Relaxed surfaces of HfLa7 (Fm-3m)

Miller indices refer to the conventional cell with roughly a = 10.0 Å. A slab's termination, or an adsorbate's site, needn't be the most stable one. Unless it was free, the lattice is the bulk crystal's, which may come from another functional.

A (111) slab (3 Hf and 21 La atoms), relaxed in LDA with the first 8 atoms held:
24
Lattice="6.9804 0 0 -3.4902 6.0452 0 0 0 29.8887" pbc="T T F"
La 0 0 13.519
La 3.49 0 13.519
La -1.745 3.023 13.519
La 1.745 3.023 13.519
La 0 2.015 16.369
Hf 3.49 2.015 16.369
La -1.745 5.038 16.369
La 1.745 5.038 16.369
La 3.49 2.015 7.767
La 0 2.097 7.97
La -1.674 4.997 7.97
La 1.674 4.997 7.97
La 1.761 1.017 10.663
La 5.22 1.017 10.663
Hf 0 4.03 10.672
La 3.49 4.012 10.663
La 1.761 1.016 19.17
La 5.22 1.016 19.17
La 3.49 4.012 19.17
La 0 4.03 19.355
Hf 0 0 21.592
La 3.49 0.051 22.06
La 1.789 2.997 22.06
La 5.192 2.997 22.06

A (100) slab (3 Hf and 21 La atoms), relaxed in LDA with the first 8 atoms held:
24
Lattice="6.9804 0 0 0 6.9804 0 0 0 27.9797" pbc="T T F"
La 1.745 1.745 12.756
La 5.235 1.745 12.756
La 1.745 5.235 12.756
La 5.235 5.235 12.756
La 0 0 15.224
La 3.49 0 15.224
La 0 3.49 15.224
Hf 3.49 3.49 15.224
La 1.651 1.651 8.018
La 5.329 1.651 8.018
La 1.651 5.329 8.018
La 5.329 5.329 8.018
La 3.49 3.49 10.248
Hf 0 0 10.407
La 3.49 0 10.42
La 0 3.49 10.42
La 1.764 1.764 17.58
La 5.217 1.764 17.58
La 1.764 5.217 17.58
La 5.217 5.217 17.58
Hf 0 0 19.52
La 3.49 0 20.022
La 0 3.49 20.022
La 3.49 3.49 20.069

A (311) slab (4 Hf and 28 La atoms), relaxed in LDA with the first 12 atoms held:
32
Lattice="6.9804 0 0 -3.4902 11.5757 0 0 0 27.5458" pbc="T T F"
La 1.745 0.526 12.285
La 5.235 0.526 12.285
Hf 0 6.314 12.285
La 3.49 6.314 12.285
La 1.745 3.683 13.773
La 5.235 3.683 13.773
La 0 9.471 13.773
La 3.49 9.471 13.773
La 0 1.052 15.261
Hf 3.49 1.052 15.261
La -1.745 6.84 15.261
La 1.745 6.84 15.261
La 1.631 2.443 8.065
La 5.351 2.443 8.064
La -0.001 11.48 9.3
La -1.666 5.716 9.416
La 1.656 5.721 9.407
Hf 0.003 0.168 9.715
La -1.724 8.883 10.742
La 1.731 8.884 10.75
La 3.489 3.114 10.812
La -0.002 3.197 10.976
La -1.714 10.059 16.63
La 1.713 10.059 16.63
La 0 4.201 16.838
La 3.488 4.262 16.942
Hf 3.494 7.642 17.704
La 1.828 1.529 18.139
La 5.15 1.527 18.138
La 0.005 7.418 18.291
La 3.49 10.218 19.522
La -0.005 10.492 19.536

A (211) slab (6 Hf and 42 La atoms), relaxed in LDA with the first 24 atoms held:
48
Lattice="6.9804 0 0 0 17.0984 0 0 0 28.7379" pbc="T T F"
La 1.745 2.85 11.85
La 5.235 2.85 11.85
La 1.745 11.399 11.85
La 5.235 11.399 11.85
Hf 0 0 12.858
La 3.49 0 12.858
La 0 8.549 12.858
La 3.49 8.549 12.858
La 1.745 5.699 13.865
La 5.235 5.699 13.865
La 1.745 14.249 13.865
La 5.235 14.249 13.865
La 0 2.85 14.873
La 3.49 2.85 14.873
La 0 11.399 14.873
Hf 3.49 11.399 14.873
La 1.745 0 15.88
La 5.235 0 15.88
La 1.745 8.549 15.88
La 5.235 8.549 15.88
Hf 0 5.699 16.888
La 3.49 5.699 16.888
La 0 14.249 16.888
La 3.49 14.249 16.888
La 1.836 5.636 8.124
La 5.145 5.636 8.124
La 0 2.91 8.821
La 3.49 2.964 8.937
La 1.823 8.39 9.889
La 5.157 8.39 9.889
La 1.662 0.023 9.967
La 5.319 0.023 9.967
La 3.49 14.256 10.789
La 0 14.38 10.932
La 0 5.64 10.97
Hf 3.49 5.706 10.964
La 1.781 11.401 17.745
La 5.199 11.401 17.745
La 1.752 2.895 17.966
La 5.229 2.895 17.966
Hf 3.49 17.003 18.488
La 0 0.067 18.846
La 0 8.596 18.931
La 3.49 8.556 18.938
La 1.75 14.298 19.855
La 5.231 14.298 19.855
Hf 0 11.643 20.251
La 3.49 11.526 20.704
